Relaxed crystal structures

Cd4Se3S (Pmn21), relaxed in HSE06+D3:
{"group": "Pmn2_1", "cell": {"a": 8.475, "b": 7.334, "c": 6.921}, "sites": [["Cd", "2a", 0, 0.1549, 0], ["Cd", "2a", 0, 0.8302, 0.4849], ["Cd", "4b", 0.2438, 0.6703, 0.0011], ["Se", "2a", 0, 0.1636, 0.621], ["Se", "4b", 0.2491, 0.3321, 0.122], ["S", "2a", 0, 0.8313, 0.1208]]}
